Relaxed structures: In0.125Ga0.875As/Al0.75Ga0.25As on In0.125Al0.875As(001)

Each layer is strained to the substrate's lattice, and an alloy is one quasirandom cell.

A superlattice of the two layers (Al19As48Ga25In4), relaxed in r2SCAN:
96
Lattice="8.0865 0 0 0 8.0865 0 0 0 33.9156" pbc="T T T"
Ga 0.023 4.067 0.706
Ga 4.023 4.064 0.716
In 0.024 8.07 0.701
Ga 4.017 8.067 0.718
As 6.069 4.139 2.068
As 5.974 7.99 2.147
As 2.108 0.002 2.243
As 2.021 4.047 2.163
Ga 2.039 2.04 3.61
In 6.054 2.041 3.59
Ga 6.05 6.047 3.595
Ga 2.036 6.051 3.606
As 4.045 6.05 5.022
As 8.085 6.064 5
As 0.089 2.021 5.078
As 3.959 2.03 5.101
Ga 0.016 4.058 6.44
Ga 4.03 4.057 6.443
Ga 0.015 8.071 6.442
Ga 4.03 8.068 6.447
As 6.066 0 7.84
As 6.053 4.043 7.817
As 2.035 4.056 7.84
As 2.022 8.073 7.862
Ga 2.036 2.036 9.238
Ga 6.051 2.036 9.236
Ga 2.036 6.051 9.237
Ga 6.049 6.05 9.234
As 0.001 2.109 10.601
As 0.01 5.981 10.579
As 4.044 2.019 10.677
As 4.029 6.066 10.656
Ga 0.019 4.059 12.068
Ga 4.031 4.057 12.071
In 0.021 8.075 12.092
Ga 4.027 8.072 12.083
As 6.068 4.13 13.434
As 2.026 4.043 13.515
As 5.968 7.995 13.533
As 2.121 0.005 13.613
Ga 2.048 2.047 14.975
In 6.052 2.047 14.977
Ga 2.043 6.043 14.963
Ga 6.045 6.036 14.961
As 4.043 6.04 16.396
As 0.001 6.059 16.355
As 0.102 2.024 16.45
As 3.953 2.039 16.49
Al 0.02 4.062 17.799
Ga 4.023 4.062 17.845
Al 0.021 8.064 17.792
Al 4.025 8.063 17.809
As 6.077 4.045 19.199
As 2.008 4.065 19.243
As 2.019 8.061 19.222
As 6.069 8.082 19.18
Al 2.018 2.016 20.6
Al 6.068 2.016 20.589
Al 2.016 6.067 20.643
Al 6.069 6.067 20.597
As 4.046 2.02 21.988
As 8.083 2.019 21.996
As 4.054 6.065 22.005
As 8.073 6.065 22.016
Ga 4.047 0.004 23.403
Al 8.083 0.005 23.399
Ga 4.047 4.039 23.403
Al 8.083 4.037 23.399
As 2.018 0 24.797
As 2.018 4.043 24.8
As 6.067 4.043 24.804
As 6.068 8.086 24.8
Al 2.02 2.02 26.191
Ga 6.064 2.019 26.196
Al 2.019 6.067 26.196
Al 6.063 6.067 26.201
As 0 2.019 27.599
As 4.041 2.008 27.583
As 4.042 6.079 27.587
As 8.084 6.069 27.602
Al 4.047 0.004 29.005
Al 8.08 0.004 29.007
Ga 4.046 4.039 28.956
Al 8.079 4.041 28.994
As 2.023 0.014 30.4
As 6.061 0.004 30.419
As 2.04 4.032 30.361
As 6.041 4.041 30.379
Al 2.04 6.048 31.749
Al 2.042 2.042 31.796
Al 6.041 2.041 31.805
Al 6.04 6.048 31.792
As 0.002 2.122 33.144
As 0.019 5.97 33.1
As 4.037 2.023 33.241
As 4.016 6.065 33.197
